Relaxed crystal structures

Ba5In2O2 (C2/m), relaxed in r2SCAN+rVV10:
{"group": "C2/m", "cell": {"a": 14.38, "b": 5.868, "c": 7.329, "beta": 97.22}, "sites": [["Ba", "2a", 0, 0, 0], ["Ba", "4i", 0.1567, 0, 0.566], ["Ba", "4i", 0.3302, 0, 0.0689], ["In", "4i", 0.4377, 0, 0.6396], ["O", "4i", 0.1682, 0, 0.9028]]}

BaCe2O4 (Pnma), relaxed in r2SCAN+rVV10:
{"group": "Pnma", "cell": {"a": 10.547, "b": 3.633, "c": 12.484}, "sites": [["Ba", "4c", 0.2514, 0.25, 0.1477], ["Ce", "4c", 0.075, 0.25, 0.8872], ["Ce", "4c", 0.0833, 0.25, 0.3886], ["O", "4c", 0.068, 0.25, 0.5776], ["O", "4c", 0.285, 0.25, 0.8234], ["O", "4c", 0.3746, 0.25, 0.5153], ["O", "4c", 0.4883, 0.25, 0.283]]}

Ba3O (Cmme), relaxed in r2SCAN+rVV10:
{"group": "Cmme", "cell": {"a": 6.38, "b": 20.255, "c": 6.702}, "sites": [["Ba", "4g", 0, 0.25, 0.2513], ["Ba", "8m", 0, 0.0667, 0.7993], ["O", "4a", 0.25, 0, 0]]}

KBa2O (Cmme), no spin, relaxed in r2SCAN+rVV10:
{"group": "Cmme", "cell": {"a": 6.492, "b": 19.46, "c": 6.92}, "sites": [["K", "4g", 0, 0.25, 0.2707], ["Ba", "8m", 0, 0.0677, 0.8036], ["O", "4a", 0.25, 0, 0]]}

Ba9In4H (I4/m), relaxed in r2SCAN+rVV10:
{"group": "I4/m", "cell": {"a": 13.922, "c": 5.908}, "sites": [["Ba", "2a", 0, 0, 0], ["Ba", "8h", 0.1161, 0.3703, 0], ["Ba", "8h", 0.3166, 0.607, 0], ["In", "8h", 0.0995, 0.7618, 0], ["H", "2b", 0, 0, 0.5]]}

Ba6In5N (R-3c), relaxed in r2SCAN+rVV10:
{"group": "R-3c", "cell": {"a": 8.212, "c": 44.046}, "sites": [["Ba", "36f", 0.0167, 0.4502, 0.2016], ["In", "12c", 0, 0, 0.1936], ["In", "18e", 0.7853, 0, 0.25], ["N", "6b", 0, 0, 0]]}

Ba5In4Bi5 (P4nc), relaxed in r2SCAN+rVV10:
{"group": "P4nc", "cell": {"a": 10.633, "c": 9.002}, "sites": [["Ba", "2a", 0, 0, 0], ["Ba", "8c", 0.1049, 0.3115, 0.3223], ["In", "8c", 0.0732, 0.8169, 0.6659], ["Bi", "2a", 0, 0, 0.3852], ["Bi", "8c", 0.1108, 0.6906, 0.005]]}

KBa2O (Cmme), relaxed in r2SCAN+rVV10:
{"group": "Cmme", "cell": {"a": 6.49, "b": 19.47, "c": 6.919}, "sites": [["K", "4g", 0, 0.25, 0.2707], ["Ba", "8m", 0, 0.0677, 0.8036], ["O", "4a", 0.25, 0, 0]]}
